Relaxed structures: P2/c MgWO4(010) on Pbcn MgNb2O6(010)

3 cells of MgWO4(010) on 1 of MgNb2O6(010), with [001] along [001]; the film is strained by +2.3% and +1.2% in the plane and −1.1% along its normal. The learned potential PET-MAD placed the film on the substrate, for up to three pairs of terminations. DFT then relaxed up to 6 Å on each side of the interface, with the rest of the substrate held and the rest of the film rigid, and the same atoms of each slab alone.

The interface (38 Mg, 28 Nb, 180 O and 24 W atoms), relaxed in r2SCAN+rVV10:
270
Lattice="5.0143 0 0 0 14.1566 0 0 0 56" pbc="T T F"
O 0.018 1.332 7.445
O 2.479 12.821 7.447
O 2.7 3.507 7.585
O 4.681 5.862 7.612
O 2.834 8.294 7.606
O 4.818 10.651 7.587
Mg 1.251 7.076 8.116
Nb 1.281 2.305 8.254
Nb 1.22 11.848 8.261
Nb 3.724 4.78 8.674
Nb 3.792 9.37 8.671
Mg 3.756 14.154 8.687
O 2.195 1.081 9.221
O 0.283 3.611 9.202
O 2.144 5.727 9.197
O 0.36 8.429 9.195
O 2.223 10.541 9.204
O 0.307 13.076 9.226
O 4.62 1.171 10.413
O 4.645 5.752 10.373
O 2.875 8.401 10.37
O 2.895 12.981 10.409
O 2.84 3.604 10.472
O 4.681 10.553 10.473
Mg 1.252 0 10.749
Nb 1.215 4.846 10.881
Nb 1.291 9.312 10.88
Nb 3.757 2.258 11.566
Nb 3.764 11.9 11.565
Mg 3.76 7.078 11.684
O 2.158 1.335 12.048
O 0.381 3.473 11.959
O 2.065 5.968 12.003
O 0.443 8.188 12.002
O 2.128 10.684 11.958
O 0.349 12.822 12.049
O 4.654 1.344 13.234
O 2.867 12.812 13.234
O 2.911 3.456 13.337
O 4.572 5.958 13.279
O 2.949 8.199 13.279
O 4.611 10.701 13.337
Mg 1.254 7.078 13.573
Nb 1.264 2.256 13.683
Nb 1.244 11.901 13.683
Nb 3.771 4.822 14.429
Nb 3.751 9.334 14.429
Mg 3.761 0 14.539
O 2.065 1.121 14.832
O 0.403 3.622 14.775
O 2.104 10.534 14.775
O 0.442 13.036 14.832
O 2.147 5.734 14.877
O 0.36 8.423 14.877
O 4.572 1.121 16.122
O 4.654 5.734 16.077
O 2.867 8.423 16.077
O 2.949 13.036 16.122
O 2.911 3.622 16.179
O 4.611 10.534 16.179
Mg 1.254 0 16.415
Nb 1.264 4.822 16.525
Nb 1.244 9.334 16.525
Nb 3.771 2.256 17.271
Nb 3.751 11.901 17.271
Mg 3.761 7.078 17.381
O 0.403 3.456 17.617
O 2.104 10.701 17.617
O 2.147 1.344 17.72
O 2.065 5.958 17.674
O 0.442 8.199 17.674
O 0.36 12.812 17.72
O 4.654 1.344 18.919
O 2.867 12.812 18.919
O 2.911 3.456 19.021
O 4.572 5.958 18.964
O 2.949 8.199 18.964
O 4.611 10.701 19.021
Mg 1.254 7.078 19.257
Nb 1.264 2.256 19.367
Nb 1.244 11.901 19.367
Nb 3.771 4.822 20.113
Nb 3.751 9.334 20.113
Mg 3.761 0 20.224
O 2.065 1.121 20.517
O 0.403 3.622 20.459
O 2.104 10.534 20.459
O 0.442 13.036 20.517
O 2.147 5.734 20.562
O 0.36 8.423 20.562
O 4.571 1.118 21.809
O 4.652 5.727 21.763
O 2.872 8.425 21.762
O 2.956 13.036 21.81
O 2.901 3.615 21.859
O 4.624 10.536 21.858
Mg 1.255 14.154 22.11
Nb 1.258 4.813 22.212
Nb 1.251 9.335 22.212
Nb 3.779 11.91 22.949
Nb 3.752 2.244 22.951
Mg 3.763 7.074 23.074
O 0.39 3.45 23.31
O 2.126 10.698 23.308
O 2.139 1.342 23.411
O 2.067 5.949 23.352
O 0.447 8.198 23.353
O 0.377 12.804 23.414
O 4.637 1.345 24.613
O 2.898 12.793 24.618
O 2.887 3.45 24.687
O 4.58 5.946 24.664
O 2.949 8.193 24.666
O 4.649 10.684 24.681
Mg 1.261 7.065 24.968
Nb 1.229 2.276 25.074
Nb 1.296 11.851 25.072
Nb 3.719 4.808 25.763
Nb 3.825 9.329 25.758
Mg 3.772 14.146 25.881
O 2.046 1.106 26.2
O 0.395 3.619 26.167
O 2.184 5.719 26.228
O 0.336 8.402 26.227
O 2.127 10.505 26.164
O 0.475 13.014 26.202
O 4.536 1.123 27.54
O 4.545 5.836 27.55
O 2.99 8.263 27.546
O 3.01 12.979 27.542
O 3.039 3.53 27.563
O 4.498 10.566 27.56
Mg 1.277 4.678 27.774
Mg 1.245 9.43 27.772
Mg 1.264 14.133 27.778
W 3.798 2.309 28.649
W 3.777 7.065 28.648
W 3.764 11.809 28.65
O 2.23 1.298 29.056
O 0.346 3.327 29.062
O 2.226 6.027 29.056
O 0.316 8.052 29.06
O 2.199 10.752 29.052
O 0.318 12.779 29.061
O 4.732 1.295 30.268
O 2.856 3.32 30.284
O 4.732 6.01 30.261
O 2.861 8.032 30.265
O 4.732 10.723 30.275
O 2.857 12.749 30.276
W 1.294 2.301 30.682
W 1.286 6.998 30.681
W 1.279 11.707 30.681
Mg 3.81 4.645 31.503
Mg 3.803 9.374 31.503
Mg 3.806 14.09 31.498
O 2.029 1.084 31.774
O 0.557 3.512 31.785
O 2.033 5.801 31.777
O 0.561 8.222 31.773
O 2.033 10.511 31.782
O 0.561 12.941 31.773
O 4.526 1.085 33.137
O 3.081 3.495 33.136
O 4.526 5.804 33.137
O 3.081 8.214 33.136
O 4.526 10.523 33.137
O 3.081 12.933 33.136
Mg 1.294 4.646 33.419
Mg 1.294 9.365 33.419
Mg 1.294 14.084 33.419
W 3.801 2.289 34.248
W 3.801 7.008 34.248
W 3.801 11.727 34.248
O 2.228 1.273 34.652
O 0.36 3.306 34.657
O 2.228 5.992 34.652
O 0.36 8.024 34.657
O 2.228 10.71 34.652
O 0.36 12.743 34.657
O 4.734 1.272 35.867
O 2.868 3.303 35.866
O 4.734 5.991 35.867
O 2.868 8.022 35.866
O 4.734 10.71 35.867
O 2.868 12.741 35.866
W 1.293 2.289 36.273
W 1.293 7.007 36.273
W 1.293 11.726 36.273
Mg 3.802 4.647 37.102
Mg 3.802 9.366 37.102
Mg 3.802 14.085 37.102
O 2.018 1.085 37.383
O 0.574 3.494 37.385
O 2.018 5.803 37.383
O 0.574 8.213 37.385
O 2.018 10.522 37.383
O 0.574 12.932 37.385
O 4.526 1.085 38.726
O 3.081 3.495 38.724
O 4.526 5.804 38.726
O 3.081 8.214 38.724
O 4.526 10.523 38.726
O 3.081 12.933 38.724
Mg 1.294 4.646 39.007
Mg 1.294 9.365 39.007
Mg 1.294 14.084 39.007
W 3.801 2.289 39.836
W 3.801 7.008 39.836
W 3.801 11.727 39.836
O 2.228 1.273 40.24
O 0.36 3.306 40.245
O 2.228 5.992 40.24
O 0.36 8.024 40.245
O 2.228 10.71 40.24
O 0.36 12.743 40.245
O 4.734 1.272 41.456
O 2.868 3.303 41.455
O 4.734 5.991 41.456
O 2.868 8.022 41.455
O 4.734 10.71 41.456
O 2.868 12.741 41.455
W 1.293 2.289 41.861
W 1.293 7.007 41.861
W 1.293 11.726 41.861
Mg 3.802 4.647 42.69
Mg 3.802 9.366 42.69
Mg 3.802 14.085 42.69
O 2.018 1.085 42.971
O 0.574 3.494 42.974
O 2.018 5.803 42.971
O 0.574 8.213 42.974
O 2.018 10.522 42.971
O 0.574 12.932 42.974
O 4.55 1.08 44.308
O 3.056 3.501 44.307
O 4.55 5.798 44.308
O 3.056 8.219 44.307
O 4.55 10.517 44.308
O 3.056 12.938 44.307
Mg 1.294 4.647 44.617
Mg 1.294 9.366 44.617
Mg 1.294 14.085 44.617
W 3.801 2.29 45.393
W 3.801 7.009 45.393
W 3.801 11.727 45.393
O 2.266 1.268 45.843
O 0.318 3.315 45.847
O 2.266 5.987 45.843
O 0.318 8.034 45.847
O 2.266 10.706 45.843
O 0.318 12.753 45.847
O 4.785 1.258 47.033
O 2.815 3.321 47.032
O 4.785 5.977 47.033
O 2.815 8.04 47.032
O 4.785 10.696 47.033
O 2.815 12.758 47.032
W 1.294 2.288 47.533
W 1.294 7.006 47.533
W 1.294 11.725 47.533
Mg 3.802 4.647 48.023
Mg 3.802 9.366 48.023
Mg 3.802 14.085 48.023
O 2.191 1.154 48.57
O 0.402 3.423 48.572
O 2.191 5.873 48.57
O 0.402 8.142 48.572
O 2.191 10.592 48.57
O 0.402 12.861 48.572

The strained slab of P2/c MgWO4(010) alone (24 Mg, 96 O and 24 W atoms), relaxed in r2SCAN+rVV10:
144
Lattice="5.0143 0 0 0 14.1566 0 0 0 34.56" pbc="T T F"
O 4.718 1.113 6.756
O 2.95 3.38 6.756
O 4.718 5.832 6.756
O 2.95 8.099 6.756
O 4.718 10.551 6.756
O 2.95 12.817 6.756
Mg 1.327 4.606 7.287
Mg 1.327 9.325 7.287
Mg 1.327 14.043 7.287
W 3.834 2.247 7.803
W 3.834 6.965 7.803
W 3.834 11.684 7.803
O 2.306 1.213 8.293
O 0.347 3.281 8.293
O 2.306 5.932 8.293
O 0.347 7.999 8.293
O 2.306 10.651 8.293
O 0.347 12.718 8.293
O 4.797 1.227 9.485
O 2.87 3.267 9.485
O 4.797 5.946 9.485
O 2.87 7.985 9.485
O 4.797 10.665 9.485
O 2.87 12.704 9.485
W 1.326 2.247 9.925
W 1.326 6.966 9.925
W 1.326 11.684 9.925
Mg 3.833 4.606 10.716
Mg 3.833 9.325 10.716
Mg 3.833 14.044 10.716
O 2.069 1.036 11.014
O 0.584 3.457 11.015
O 2.069 5.755 11.014
O 0.584 8.176 11.015
O 2.069 10.474 11.014
O 0.584 12.894 11.015
O 4.557 1.042 12.363
O 3.112 3.453 12.362
O 4.557 5.761 12.363
O 3.112 8.172 12.362
O 4.557 10.48 12.363
O 3.112 12.891 12.362
Mg 1.326 4.604 12.644
Mg 1.326 9.323 12.644
Mg 1.326 14.042 12.644
W 3.832 2.246 13.474
W 3.832 6.965 13.474
W 3.832 11.684 13.474
O 2.259 1.23 13.877
O 0.391 3.263 13.882
O 2.259 5.949 13.877
O 0.391 7.982 13.882
O 2.259 10.668 13.877
O 0.391 12.701 13.882
O 4.766 1.23 15.093
O 2.9 3.261 15.092
O 4.766 5.949 15.093
O 2.9 7.98 15.092
O 4.766 10.668 15.093
O 2.9 12.698 15.092
W 1.325 2.246 15.498
W 1.325 6.965 15.498
W 1.325 11.684 15.498
Mg 3.833 4.604 16.327
Mg 3.833 9.323 16.327
Mg 3.833 14.042 16.327
O 2.05 1.042 16.609
O 0.605 3.452 16.611
O 2.05 5.761 16.609
O 0.605 8.171 16.611
O 2.05 10.48 16.609
O 0.605 12.889 16.611
O 3.112 3.453 17.95
O 3.112 8.172 17.95
O 3.112 12.891 17.95
O 4.557 1.042 17.951
O 4.557 5.761 17.951
O 4.557 10.48 17.951
Mg 1.326 4.604 18.233
Mg 1.326 9.323 18.233
Mg 1.326 14.042 18.233
W 3.832 2.246 19.062
W 3.832 6.965 19.062
W 3.832 11.684 19.062
O 2.259 1.23 19.465
O 0.391 3.263 19.47
O 2.259 5.949 19.465
O 0.391 7.982 19.47
O 2.259 10.668 19.465
O 0.391 12.701 19.47
O 4.766 1.23 20.681
O 2.9 3.261 20.68
O 4.766 5.949 20.681
O 2.9 7.98 20.68
O 4.766 10.668 20.681
O 2.9 12.698 20.68
W 1.325 2.246 21.086
W 1.325 6.965 21.086
W 1.325 11.684 21.086
Mg 3.833 4.604 21.915
Mg 3.833 9.323 21.915
Mg 3.833 14.042 21.915
O 2.05 1.042 22.197
O 0.605 3.452 22.199
O 2.05 5.761 22.197
O 0.605 8.171 22.199
O 2.05 10.48 22.197
O 0.605 12.889 22.199
O 4.581 1.037 23.534
O 3.087 3.458 23.532
O 4.581 5.756 23.534
O 3.087 8.177 23.532
O 4.581 10.475 23.534
O 3.087 12.896 23.532
Mg 1.325 4.605 23.843
Mg 1.325 9.323 23.843
Mg 1.325 14.042 23.843
W 3.833 2.247 24.619
W 3.833 6.966 24.619
W 3.833 11.685 24.619
O 2.297 1.226 25.069
O 0.349 3.272 25.072
O 2.297 5.945 25.069
O 0.349 7.991 25.072
O 2.297 10.663 25.069
O 0.349 12.71 25.072
O 4.816 1.216 26.258
O 2.847 3.278 26.257
O 4.816 5.935 26.258
O 2.847 7.997 26.257
O 4.816 10.654 26.258
O 2.847 12.716 26.257
W 1.326 2.245 26.758
W 1.326 6.964 26.758
W 1.326 11.683 26.758
Mg 3.834 4.604 27.249
Mg 3.834 9.323 27.249
Mg 3.834 14.042 27.249
O 2.222 1.112 27.795
O 0.433 3.381 27.798
O 2.222 5.831 27.795
O 0.433 8.099 27.798
O 2.222 10.549 27.795
O 0.433 12.818 27.798
